Relaxed structures from a DFT study of a Si dangling bond (backed by two Ge and one O) near the interface of HfO2/SiO2 on Si0.75Ge0.25(001) strained to Si

They can include metastable forms and reference structures, such as a clean host or a free molecule. Learned potentials proposed many of the starting structures, and made any amorphous part.

A reaction's end (Ge22H7Hf33NO130Si100), relaxed in r2SCAN:
293
Lattice="10.8885 0 0 0 10.8885 0 1.0626 -0.3853 38.1647" pbc="T T T"
O 2.84 2.749 0.09
O 8.295 8.131 0.141
Si 4.044 3.849 0.233
Si 9.47 9.257 0.21
Si 1.583 1.742 0.334
Si 1.986 7.046 0.292
Si 4.056 9.366 0.34
Si 7.194 6.97 0.412
Si 7.496 1.796 0.493
Si 9.135 3.565 0.496
Si 0.237 8.127 1.509
Ge 2.804 0.049 1.565
Si 8.506 0.041 1.639
Si 5.67 2.762 1.619
Si 3.06 5.497 1.641
Ge 8.293 5.38 1.743
Ge 5.585 8.158 1.663
Ge 0.058 2.745 1.774
Si 4.285 1.365 2.95
Ge 1.55 4.202 3.003
Si 9.799 6.78 2.971
Si 1.502 9.509 2.988
Ge 7.015 9.608 2.983
Si 6.906 4.081 3.145
Si 4.319 6.786 3.128
Si 9.755 1.283 3.182
Si 5.604 0.032 4.385
Ge 2.922 2.728 4.367
Si 8.336 2.703 4.436
Si 0.193 5.497 4.443
Si 2.9 8.188 4.383
Ge 8.396 8.15 4.359
Si 5.639 5.458 4.528
Si 0.243 10.834 4.482
Si 1.578 1.359 5.812
Si 6.966 1.359 5.764
Si 4.247 4.093 5.799
Si 9.725 4.086 5.788
Si 1.554 6.843 5.767
Si 7.031 6.821 5.832
Si 4.275 9.538 5.778
Si 9.729 9.51 5.789
Ge 8.344 -0.006 7.149
Si 2.955 0.033 7.174
Si 0.199 2.723 7.168
Ge 5.602 2.707 7.157
Ge 2.895 5.472 7.173
Si 8.4 5.463 7.179
Ge 11.059 8.138 7.182
Si 5.647 8.185 7.175
Si 9.726 1.362 8.536
Ge 6.989 4.112 8.55
Si 4.282 1.361 8.597
Si 1.532 4.095 8.559
Si 4.306 6.81 8.555
Si 9.712 6.789 8.61
Si 6.997 9.526 8.573
Ge 1.56 9.559 8.552
Si 5.679 0.018 9.944
Si 11.026 -0.007 9.92
Si 2.937 2.784 9.911
Ge 8.348 2.691 9.959
Si 11.084 5.438 9.96
Si 5.622 5.46 9.954
Ge 2.952 8.166 9.965
Si 8.35 8.174 9.954
Si 1.542 1.387 11.143
Si 9.69 4.104 11.296
Si 1.551 6.797 11.336
Si 6.974 6.82 11.3
Si 4.362 9.553 11.299
Si 6.99 1.334 11.406
Si 4.299 4.104 11.367
Si 9.685 9.534 11.362
Ge 2.947 0.097 12.52
Ge 11.045 2.649 12.557
Si 2.965 5.524 12.713
Ge 8.322 5.464 12.706
Si 11.085 8.171 12.692
Si 8.325 -0.034 12.809
Si 5.65 2.721 12.773
Ge 5.67 8.181 12.76
Ge 1.552 4.062 13.896
Si 1.634 9.585 13.887
Si 4.276 1.32 14.088
Si 9.757 1.308 14.077
Si 9.733 6.838 14.089
Si 6.972 4.091 14.175
Si 4.224 6.9 14.197
Ge 7.023 9.513 14.361
Si 2.63 2.493 15.243
Si 10.908 5.201 15.245
Si 0.534 0.165 15.313
Si 8.7 2.957 15.334
Si 3.245 8.758 15.366
Si 5.042 10.406 15.414
Si 5.826 5.747 15.46
Si 8.242 7.822 15.637
O 1.558 1.365 15.754
O 9.806 4.09 15.81
O 7.052 6.739 15.897
H 0.79 5.811 16.349
O 3.059 3.296 16.586
O 8.166 2.18 16.67
O 11.174 10.233 16.718
H 5.28 -0.05 16.821
O 2.459 8.636 16.835
O 5.099 5.403 16.88
O 8.889 8.063 17.132
Si 1.261 9.35 17.692
O 6.47 3.548 18.047
Si 2.587 3.368 18.131
Si 7.85 2.708 18.169
O 1.062 3.961 18.241
O 10.023 5.894 18.165
Si 5.306 4.645 18.284
Si 9.775 7.483 18.371
O 11.207 8.236 18.39
O 2.68 1.886 18.746
O 9.22 3.453 18.661
O 3.82 4.207 18.803
Si 10.496 4.476 18.817
O 1.948 10.253 18.846
O 7.433 1.494 19.126
O 5.941 5.57 19.453
Si 2.058 0.746 19.69
O 8.991 7.723 19.798
O 0.558 1.273 20.05
O 6.661 10.062 20.14
Si 7.524 0.538 20.413
O 10.723 4.725 20.387
O 9.121 0.252 20.594
O 2.92 0.559 21.038
Si 6.381 5.181 20.967
Si 10.382 1.026 21.216
O 7.826 4.522 21.234
Si 9.189 7.982 21.391
Hf 5.993 8.792 21.473
O 5.279 4.148 21.595
O 6.38 6.653 21.671
O 10.361 8.946 21.74
O 7.069 1.204 21.805
O 3.245 5.745 21.819
Hf 9.709 4.455 21.994
O 4.142 8.219 22.036
O 10.021 2.409 22.061
O 9.316 6.572 22.245
O 7.851 8.565 22.22
O 2.845 3.129 22.323
O 1.543 7.687 22.303
Si 3.881 4.353 22.35
O 11.036 0.272 22.495
Si 3.006 7.173 22.524
O 5.385 10.269 22.732
Hf 3.14 1.023 22.949
O 11.284 4.804 23.306
Hf 0.686 9.223 23.28
O 2.576 9.943 23.447
Hf 7.575 6.629 23.498
Hf 6.571 0.841 23.694
O 4.896 1.95 23.739
O 1.582 1.803 23.894
O 3.832 4.589 24.008
O 6.463 4.999 23.978
Hf 10.426 1.532 24.118
O 8.852 4.853 24.111
O 8.399 1.974 24.164
O 3.339 7.195 24.199
O 5.872 7.606 24.2
Hf 1.837 3.818 24.334
Hf 4.431 9.183 24.28
O 11.452 7.815 24.812
Hf 10.42 6.02 24.897
O 10.622 10.591 24.886
O 8.72 7.44 24.954
O 6.213 10.138 25.046
Hf 5.032 5.913 25.142
O 3.709 0.328 25.208
Hf 7.492 3.597 25.172
O 10.991 3.065 25.417
O 1.373 5.469 25.624
O 6.571 1.662 25.703
Hf 4.533 2.192 25.876
O 2.708 3.002 26.06
O 5.576 4.001 26.089
Hf 2.149 7.307 26.161
O 3.705 8.763 26.177
O 6.69 6.26 26.487
O 3.755 6.017 26.663
O 8.593 9.751 26.684
O 9.783 5.983 26.772
Hf 6.811 -0.26 26.913
Hf 10.511 10.412 26.939
O 1.446 0.765 27.003
Hf 8.29 7.57 26.951
O 1.268 9.11 27.015
O 7.981 3.748 27.065
Hf 3.012 10.464 27.052
O 9.909 1.444 27.18
Hf 0.933 2.707 27.321
O 4.674 0.884 27.507
O 6.468 8.811 27.715
Hf 6.499 4.91 28.06
O 1.937 6.894 28.214
O 9.963 7.928 28.186
O 7.251 1.119 28.347
O 10.375 3.904 28.361
Hf 8.86 2.487 28.521
O 2.228 3.793 28.479
O 4.894 3.663 28.623
Hf 3.374 5.468 28.648
O 8.02 6.152 28.713
Hf 9.956 5.846 28.92
O 5.218 6.393 29.014
O 2.79 9.676 29.003
O 10.609 10.325 29.017
Hf 0.831 8.502 29.121
Hf 5.579 1.857 29.364
O 0.916 1.867 29.484
O 7.288 3.452 29.565
Hf 5.756 8.339 29.559
O 5.388 10.486 29.817
O 3.707 1.494 30.059
O 11.097 6.929 30.267
O 9.267 1.864 30.42
Hf 2.345 2.973 30.365
O 2.904 5.12 30.534
O 7.42 8.246 30.463
Hf 10.889 0.495 30.718
Hf 3.569 10.345 30.674
O 9.527 4.666 30.901
O 0.948 9.383 31.012
O 4.443 8.499 31.109
O 5.847 2.458 31.404
Hf 7.929 3.215 31.544
O 1.899 0.923 31.746
O 1.052 3.711 31.8
Si 7.774 8.383 32.033
Si 10.575 4.52 32.116
O 3.507 3.396 32.217
O 7.052 4.871 32.239
O 9.236 7.841 32.292
Hf 11.239 7.888 32.299
O 9.915 0.097 32.445
O 2.4 7.243 32.45
O 7.509 9.919 32.469
Hf 2.522 5.233 32.608
Si 4.813 2.589 32.664
O 7.816 1.68 32.79
O 11.233 5.828 32.782
O 6.59 7.536 32.834
O 3.078 9.842 32.801
O 4.219 1.104 33.044
Si 8.439 0.228 33.074
Si 2.681 0.483 33.121
O 4.736 5.986 33.123
O 9.758 3.59 33.214
Si 6.385 5.925 33.226
Hf 4.123 8.017 33.202
O 5.424 3.297 34.004
O 11.178 8.717 34.105
H 5.39 10.452 34.146
O 1.892 0.782 34.464
N 5.332 9.506 34.516
O 2.413 5.137 34.576
O 8.249 0.041 34.703
O 7.166 5.828 34.659
H 6.29 9.23 34.714
Si 9.968 3.433 34.872
O 3.348 7.562 35.002
O 11.488 2.882 35.23
O 8.776 2.494 35.403
O 9.615 4.904 35.428
O 9.217 7.468 35.396
H 4.853 9.562 35.411
O 3.476 2.517 35.494
Si 5.099 2.781 35.529
Si 10.732 8.11 35.52
O 6.177 1.534 35.647
Si 1.935 1.956 35.589
Si 8.465 6.048 35.617
Si 2.384 6.39 35.595
Si 7.8 1.231 35.705
O 11.757 6.911 35.873
O 5.445 3.759 36.789
O 10.807 9.176 36.779
O 1.844 1.255 37.05
O 2.797 5.835 37.077
O 7.848 5.973 37.12
O 8.108 0.766 37.211
H 10.695 3.62 37.344
H 5.797 9.577 37.321
O 4.021 7.89 37.97

A reaction's end (Ge22H7Hf33NO130Si100), relaxed in r2SCAN:
293
Lattice="10.8885 0 0 0 10.8885 0 1.0626 -0.3853 38.1647" pbc="T T T"
O 2.848 2.752 0.07
O 8.287 8.147 0.126
Si 4.05 3.854 0.229
Si 9.475 9.261 0.213
Si 1.594 1.741 0.32
Si 1.983 7.033 0.305
Si 4.112 9.331 0.256
Si 7.207 6.966 0.413
Si 7.517 1.808 0.494
Si 9.157 3.568 0.498
Ge 2.84 0.02 1.492
Si 0.235 8.12 1.509
Si 8.509 0.042 1.641
Si 5.677 2.761 1.608
Si 3.062 5.486 1.647
Ge 8.311 5.38 1.742
Ge 5.586 8.142 1.655
Ge 0.075 2.736 1.772
Si 4.285 1.348 2.918
Ge 1.557 4.191 3.008
Si 9.806 6.779 2.976
Si 1.526 9.515 2.955
Ge 7.016 9.596 2.973
Si 6.914 4.08 3.135
Si 4.327 6.779 3.125
Si 9.765 1.28 3.179
Si 5.607 0.029 4.368
Ge 2.936 2.711 4.354
Si 8.344 2.702 4.429
Si 0.201 5.492 4.441
Ge 8.4 8.149 4.357
Si 2.906 8.189 4.367
Si 5.648 5.451 4.523
Si 0.262 10.826 4.466
Si 1.587 1.351 5.803
Si 6.971 1.353 5.751
Si 4.256 4.082 5.788
Si 9.731 4.082 5.783
Si 1.565 6.842 5.758
Si 7.038 6.817 5.827
Si 4.282 9.535 5.766
Si 9.744 9.507 5.777
Ge 8.355 -0.009 7.135
Ge 5.611 2.7 7.149
Si 2.964 0.028 7.167
Si 0.208 2.718 7.16
Ge 2.905 5.466 7.16
Si 8.407 5.46 7.174
Ge 11.068 8.134 7.175
Si 5.653 8.182 7.166
Si 9.734 1.358 8.527
Si 1.541 4.092 8.549
Ge 6.996 4.106 8.543
Si 4.314 6.806 8.546
Ge 1.568 9.554 8.545
Si 4.29 1.356 8.589
Si 9.721 6.786 8.603
Si 7.006 9.523 8.562
Si 5.688 0.014 9.936
Si 11.034 -0.01 9.913
Si 2.945 2.78 9.903
Si 5.629 5.456 9.947
Si 8.357 8.171 9.946
Ge 8.356 2.687 9.951
Si 11.093 5.434 9.952
Ge 2.96 8.161 9.958
Si 1.549 1.383 11.136
Si 9.699 4.1 11.289
Si 1.558 6.793 11.33
Si 6.982 6.817 11.292
Si 4.37 9.548 11.291
Si 6.998 1.33 11.399
Si 4.306 4.101 11.36
Si 9.692 9.531 11.356
Ge 2.954 0.093 12.513
Ge 11.053 2.646 12.551
Si 2.973 5.52 12.708
Ge 8.33 5.462 12.698
Si 11.093 8.167 12.685
Si 8.333 -0.037 12.803
Si 5.657 2.718 12.766
Ge 5.678 8.177 12.753
Ge 1.559 4.059 13.891
Si 1.641 9.583 13.882
Si 4.283 1.318 14.082
Si 9.764 1.306 14.072
Si 9.74 6.836 14.083
Si 6.979 4.089 14.167
Si 4.231 6.898 14.191
Ge 7.03 9.51 14.355
Si 2.637 2.489 15.238
Si 10.915 5.199 15.239
Si 0.541 0.163 15.306
Si 8.707 2.955 15.328
Si 3.252 8.756 15.361
Si 5.049 10.404 15.407
Si 5.834 5.745 15.454
Si 8.248 7.82 15.632
O 1.566 1.362 15.751
O 9.813 4.088 15.808
O 7.059 6.736 15.895
H 0.795 5.809 16.345
O 3.065 3.291 16.584
O 8.171 2.182 16.667
O 11.181 10.232 16.713
H 5.287 -0.052 16.815
O 2.468 8.636 16.832
O 5.108 5.399 16.874
O 8.895 8.062 17.128
Si 1.269 9.35 17.687
Si 2.592 3.367 18.128
O 6.473 3.544 18.053
Si 7.856 2.707 18.165
O 1.066 3.961 18.239
O 10.028 5.895 18.166
Si 5.31 4.644 18.28
Si 9.782 7.485 18.367
O 11.214 8.236 18.388
O 2.682 1.889 18.75
O 9.225 3.453 18.661
O 3.824 4.208 18.8
Si 10.501 4.476 18.813
O 1.954 10.253 18.843
O 7.444 1.491 19.125
O 5.944 5.571 19.45
Si 2.06 0.745 19.688
O 8.999 7.727 19.797
O 0.558 1.268 20.05
O 6.66 10.065 20.144
Si 7.525 0.54 20.415
O 10.727 4.723 20.384
O 9.12 0.249 20.604
O 2.92 0.559 21.039
Si 6.383 5.183 20.963
Si 10.384 1.025 21.217
O 7.827 4.526 21.236
Si 9.193 7.984 21.39
Hf 5.994 8.793 21.474
O 5.28 4.15 21.594
O 6.379 6.654 21.67
O 10.363 8.947 21.748
O 7.067 1.208 21.805
O 3.247 5.75 21.823
Hf 9.712 4.456 21.99
O 4.142 8.223 22.042
O 10.025 2.41 22.061
O 9.32 6.573 22.244
O 7.853 8.564 22.217
O 2.848 3.133 22.325
Si 3.885 4.357 22.35
O 1.544 7.688 22.312
O 11.039 0.274 22.498
Si 3.008 7.177 22.53
O 5.387 10.27 22.737
Hf 3.142 1.025 22.947
O 11.287 4.807 23.305
Hf 0.688 9.227 23.285
Hf 7.577 6.63 23.493
O 2.58 9.947 23.451
Hf 6.574 0.843 23.694
O 4.898 1.951 23.742
O 1.585 1.806 23.893
O 3.835 4.592 24.008
O 6.465 5.001 23.978
Hf 10.43 1.533 24.118
O 8.854 4.857 24.111
O 8.403 1.975 24.165
O 3.341 7.199 24.206
O 5.874 7.609 24.198
Hf 1.841 3.821 24.332
Hf 4.433 9.187 24.286
O 11.456 7.822 24.821
Hf 10.424 6.026 24.891
O 8.724 7.447 24.946
O 10.63 10.594 24.893
Hf 5.034 5.916 25.142
O 6.215 10.141 25.052
O 3.711 0.33 25.217
Hf 7.497 3.6 25.171
O 10.994 3.066 25.417
O 1.374 5.473 25.625
O 6.576 1.665 25.705
Hf 4.536 2.192 25.878
O 2.712 3.004 26.057
O 5.582 4.005 26.09
Hf 2.15 7.31 26.168
O 3.71 8.765 26.189
O 6.693 6.267 26.482
O 3.754 6.016 26.666
O 8.597 9.763 26.681
O 9.783 5.989 26.766
Hf 6.813 -0.251 26.916
Hf 8.292 7.581 26.941
Hf 10.516 10.412 26.947
O 1.45 0.768 27.007
O 1.277 9.113 27.027
O 7.99 3.752 27.064
Hf 3.015 10.467 27.063
O 9.918 1.445 27.191
Hf 0.935 2.708 27.314
O 4.687 0.884 27.511
O 6.488 8.812 27.719
Hf 6.504 4.912 28.05
O 1.938 6.896 28.229
O 9.969 7.941 28.175
O 7.261 1.127 28.35
O 10.385 3.908 28.356
Hf 8.872 2.49 28.533
O 2.237 3.785 28.475
O 4.9 3.665 28.614
Hf 3.375 5.466 28.65
O 8.018 6.168 28.705
Hf 9.951 5.85 28.906
O 5.218 6.386 29.008
O 2.769 9.712 29.026
O 10.615 10.327 29.032
Hf 0.83 8.505 29.135
Hf 5.593 1.874 29.361
O 0.92 1.862 29.5
O 7.294 3.464 29.56
Hf 5.759 8.326 29.552
O 5.402 10.479 29.821
O 3.724 1.501 30.052
O 11.062 6.934 30.271
O 9.275 1.878 30.429
Hf 2.353 2.963 30.354
O 2.901 5.106 30.537
O 7.377 8.206 30.527
Hf 10.895 0.486 30.737
Hf 3.597 10.356 30.681
O 9.53 4.667 30.882
O 0.917 9.356 31.044
O 4.398 8.469 31.058
O 5.845 2.498 31.395
Hf 7.923 3.242 31.549
O 1.944 0.848 31.748
O 1.047 3.684 31.801
Si 10.57 4.505 32.099
Si 7.704 8.399 32.098
O 3.495 3.373 32.228
O 7.063 4.924 32.228
Hf 11.158 7.867 32.3
O 9.877 0.085 32.429
O 2.386 7.208 32.416
O 9.165 7.837 32.363
O 7.456 9.946 32.479
Hf 2.508 5.179 32.611
Si 4.825 2.592 32.669
O 7.802 1.701 32.78
O 11.229 5.811 32.77
O 6.49 7.584 32.908
O 3.193 9.832 32.873
O 4.253 1.109 33.041
Si 8.405 0.243 33.074
Si 2.734 0.476 33.145
O 4.712 5.937 33.096
Hf 4.042 7.946 33.127
O 9.743 3.593 33.197
Si 6.362 5.933 33.243
O 5.439 3.308 34.003
O 11.188 8.713 34.096
O 1.887 0.818 34.439
O 2.417 5.163 34.574
O 8.267 0.075 34.702
O 7.169 5.834 34.658
Si 9.967 3.459 34.859
O 3.388 7.571 34.975
O 11.489 2.91 35.205
O 8.764 2.542 35.392
O 9.633 4.937 35.399
O 9.232 7.482 35.404
O 3.48 2.536 35.477
Si 5.106 2.794 35.531
Si 10.743 8.126 35.525
Si 1.935 1.985 35.575
Si 8.47 6.065 35.615
Si 2.411 6.409 35.602
Si 7.813 1.262 35.7
O 6.187 1.553 35.669
O 11.794 6.948 35.877
H 3.462 9.652 36.009
H 3.409 10.378 36.161
H 5.722 10.249 36.503
O 5.443 3.782 36.785
O 10.814 9.193 36.78
O 1.832 1.298 37.039
N 6.039 9.459 37.044
O 2.817 5.836 37.071
O 7.87 5.962 37.119
H 7.048 9.433 37.061
O 8.166 0.792 37.195
H 10.702 3.619 37.339
O 4.008 7.88 38.003

A reaction's end (Ge22H7Hf33NO130Si100), relaxed in HSE06:
293
Lattice="10.8885 0 0 0 10.8885 0 1.0626 -0.3853 38.1647" pbc="T T T"
O 2.842 2.737 0.117
Si 4.042 3.836 0.249
O 8.297 8.124 0.169
Si 9.471 9.246 0.224
Si 1.587 1.729 0.348
Si 1.984 7.043 0.301
Si 7.193 6.968 0.424
Si 4.049 9.36 0.358
Si 7.49 1.787 0.512
Si 9.123 3.55 0.518
Si 0.236 8.119 1.522
Ge 2.802 0.042 1.586
Si 8.504 0.031 1.648
Si 5.666 2.753 1.637
Si 3.057 5.49 1.646
Ge 5.581 8.15 1.677
Ge 0.054 2.734 1.784
Ge 8.288 5.372 1.758
Si 4.285 1.357 2.964
Ge 1.546 4.197 3.008
Si 9.799 6.771 2.979
Si 1.497 9.5 3.002
Ge 7.012 9.602 2.992
Si 4.315 6.775 3.137
Si 9.751 1.272 3.19
Si 6.9 4.073 3.157
Si 5.601 0.024 4.393
Ge 2.918 2.722 4.371
Si 8.334 2.696 4.439
Si 0.189 5.489 4.448
Ge 8.394 8.142 4.363
Si 2.898 8.18 4.388
Si 5.635 5.45 4.537
Si 0.239 10.826 4.492
Si 1.574 1.352 5.816
Si 6.964 1.353 5.766
Si 4.242 4.086 5.803
Si 9.722 4.078 5.79
Si 1.551 6.836 5.768
Si 7.029 6.814 5.836
Si 4.273 9.53 5.782
Si 9.726 9.502 5.792
Ge 8.342 -0.012 7.148
Si 2.954 0.028 7.173
Ge 5.599 2.7 7.157
Si 11.085 2.717 7.168
Ge 2.891 5.466 7.173
Si 8.398 5.457 7.178
Ge 11.056 8.13 7.183
Si 5.645 8.179 7.175
Si 9.725 1.356 8.533
Ge 6.986 4.106 8.547
Ge 1.558 9.553 8.549
Si 4.279 1.354 8.596
Si 1.528 4.089 8.557
Si 4.305 6.805 8.552
Si 9.71 6.781 8.608
Si 6.994 9.52 8.57
Si 5.678 0.013 9.939
Si 11.023 -0.012 9.914
Si 2.935 2.78 9.905
Si 5.618 5.455 9.947
Si 8.347 8.169 9.946
Ge 8.346 2.685 9.955
Si 11.083 5.431 9.955
Ge 2.952 8.162 9.961
Si 1.539 1.382 11.131
Si 9.69 4.1 11.288
Si 1.549 6.792 11.329
Si 6.97 6.816 11.286
Si 4.363 9.548 11.293
Si 6.987 1.327 11.401
Si 4.296 4.1 11.358
Si 9.683 9.529 11.352
Ge 2.946 0.095 12.507
Ge 11.043 2.642 12.545
Si 2.969 5.524 12.702
Ge 8.319 5.463 12.69
Si 11.082 8.166 12.678
Si 8.324 -0.04 12.797
Si 5.646 2.717 12.76
Ge 5.672 8.176 12.751
Ge 1.553 4.06 13.877
Si 1.633 9.58 13.87
Si 4.274 1.317 14.075
Si 9.754 1.301 14.064
Si 9.728 6.837 14.073
Si 6.969 4.09 14.154
Si 4.227 6.897 14.188
Ge 7.024 9.506 14.348
Si 2.627 2.489 15.227
Si 10.9 5.196 15.22
Si 0.535 0.162 15.292
Si 8.692 2.953 15.311
Si 3.247 8.757 15.345
Si 5.833 5.744 15.448
Si 5.042 10.401 15.391
Si 8.244 7.818 15.628
O 1.554 1.363 15.721
O 9.795 4.087 15.772
O 7.056 6.735 15.878
H 0.771 5.799 16.333
O 3.046 3.287 16.574
O 8.156 2.188 16.651
O 11.186 10.236 16.698
H 5.28 -0.06 16.799
O 2.469 8.644 16.816
O 5.119 5.389 16.868
O 8.893 8.056 17.12
Si 1.272 9.357 17.672
Si 2.581 3.37 18.119
O 6.466 3.531 18.055
Si 7.854 2.706 18.153
O 1.063 3.973 18.234
O 10.038 5.904 18.165
Si 5.309 4.635 18.275
Si 9.787 7.491 18.36
O 11.216 8.245 18.367
O 9.219 3.466 18.63
O 2.663 1.895 18.742
O 3.82 4.204 18.78
Si 10.496 4.48 18.807
O 1.956 10.258 18.827
O 7.463 1.487 19.112
O 5.938 5.557 19.448
Si 2.053 0.746 19.679
O 9.014 7.738 19.79
O 11.438 1.252 20.045
O 6.659 10.067 20.128
Si 7.524 0.538 20.404
O 10.706 4.708 20.378
O 9.115 0.247 20.607
O 2.915 0.569 21.025
Si 6.372 5.179 20.965
Si 10.38 1.019 21.216
O 7.812 4.524 21.245
Si 9.19 7.977 21.386
Hf 5.991 8.789 21.453
O 5.266 4.157 21.597
O 6.368 6.652 21.662
O 7.058 1.204 21.79
O 3.237 5.755 21.829
O 10.35 8.936 21.772
Hf 9.701 4.452 21.991
O 4.148 8.222 22.037
O 10.023 2.403 22.058
O 9.307 6.565 22.231
O 7.844 8.55 22.2
O 2.842 3.143 22.331
O 1.552 7.704 22.305
Si 3.875 4.365 22.356
O 11.036 0.271 22.495
Si 3.01 7.185 22.529
O 5.409 10.251 22.732
Hf 3.126 1.032 22.936
O 11.266 4.798 23.311
Hf 0.692 9.229 23.288
O 2.588 9.953 23.441
Hf 7.569 6.629 23.489
Hf 6.57 0.844 23.681
O 4.882 1.932 23.729
O 1.575 1.815 23.882
O 3.83 4.596 24.01
O 6.462 5.004 23.987
Hf 10.427 1.54 24.112
O 8.844 4.858 24.107
O 8.396 1.98 24.16
O 3.342 7.205 24.199
O 5.872 7.601 24.207
Hf 1.833 3.825 24.339
Hf 4.438 9.188 24.281
O 11.451 7.82 24.814
Hf 10.414 6.025 24.894
O 8.716 7.429 24.949
O 10.627 10.606 24.889
O 6.213 10.151 25.048
O 3.705 0.328 25.22
Hf 7.486 3.602 25.177
Hf 5.033 5.912 25.152
O 10.996 3.059 25.421
O 1.368 5.478 25.614
O 6.564 1.673 25.684
Hf 4.527 2.185 25.864
O 2.704 3.002 26.055
O 5.572 4.002 26.092
Hf 2.149 7.311 26.163
O 3.698 8.77 26.174
O 6.688 6.261 26.497
O 3.749 6.023 26.667
O 8.6 9.751 26.684
O 9.78 5.989 26.771
Hf 6.819 -0.256 26.911
Hf 10.518 10.423 26.942
O 1.449 0.766 27.015
Hf 8.294 7.567 26.951
O 1.27 9.115 27.021
O 7.97 3.748 27.073
Hf 3.014 10.465 27.061
O 9.916 1.45 27.195
Hf 0.933 2.706 27.327
O 4.676 0.897 27.504
O 6.479 8.824 27.722
Hf 6.502 4.916 28.07
O 1.937 6.895 28.212
O 9.967 7.92 28.188
O 7.247 1.13 28.339
O 10.373 3.908 28.363
Hf 8.858 2.493 28.527
O 2.231 3.79 28.483
O 4.9 3.679 28.641
Hf 3.375 5.468 28.651
O 8.025 6.156 28.714
Hf 9.961 5.854 28.918
O 5.213 6.406 29.016
O 2.794 9.676 29.011
O 10.615 10.322 29.016
Hf 0.834 8.504 29.122
Hf 5.579 1.861 29.366
O 0.917 1.871 29.497
O 7.289 3.45 29.575
Hf 5.76 8.351 29.565
O 5.383 10.491 29.811
O 3.712 1.498 30.064
O 11.099 6.932 30.266
O 9.261 1.856 30.418
Hf 2.348 2.977 30.37
O 2.896 5.114 30.534
O 7.422 8.265 30.471
Hf 10.888 0.494 30.718
Hf 3.573 10.352 30.68
O 9.538 4.647 30.926
O 0.943 9.383 31.012
O 4.456 8.517 31.12
O 5.854 2.449 31.416
Hf 7.933 3.214 31.553
O 1.903 0.918 31.749
O 1.067 3.71 31.817
Si 7.79 8.39 32.035
Si 10.589 4.511 32.135
O 3.523 3.405 32.212
O 7.058 4.864 32.26
O 9.251 7.849 32.28
Hf 11.246 7.885 32.302
O 9.925 0.105 32.45
O 2.413 7.243 32.452
O 7.53 9.92 32.486
Hf 2.533 5.235 32.611
Si 4.817 2.588 32.67
O 7.836 1.683 32.799
O 11.251 5.827 32.777
O 6.619 7.535 32.836
O 3.085 9.849 32.805
O 4.212 1.11 33.05
Si 8.455 0.233 33.084
Si 2.68 0.487 33.125
O 4.757 6.003 33.135
O 9.79 3.591 33.247
Si 6.403 5.931 33.236
Hf 4.126 8.024 33.211
O 5.416 3.288 34.016
O 11.176 8.704 34.114
H 5.302 10.464 34.245
O 1.892 0.79 34.465
N 5.343 9.494 34.542
O 2.425 5.147 34.578
H 6.331 9.281 34.635
O 8.262 0.046 34.712
O 7.179 5.834 34.67
Si 9.987 3.431 34.9
O 3.351 7.567 35.008
O 11.504 2.881 35.269
O 8.8 2.486 35.421
O 9.228 7.458 35.413
O 3.486 2.5 35.514
Si 5.105 2.771 35.541
O 9.615 4.895 35.457
Si 10.74 8.102 35.531
H 4.939 9.442 35.472
Si 1.945 1.945 35.607
Si 8.472 6.044 35.634
Si 2.394 6.394 35.6
Si 7.814 1.232 35.716
O 6.194 1.538 35.65
O 11.769 6.91 35.88
O 5.444 3.739 36.808
O 10.812 9.16 36.795
O 1.862 1.232 37.06
O 2.802 5.843 37.082
O 7.848 5.978 37.132
O 8.106 0.771 37.225
H 5.788 9.573 37.339
H 10.673 3.6 37.363
O 4.012 7.891 37.99
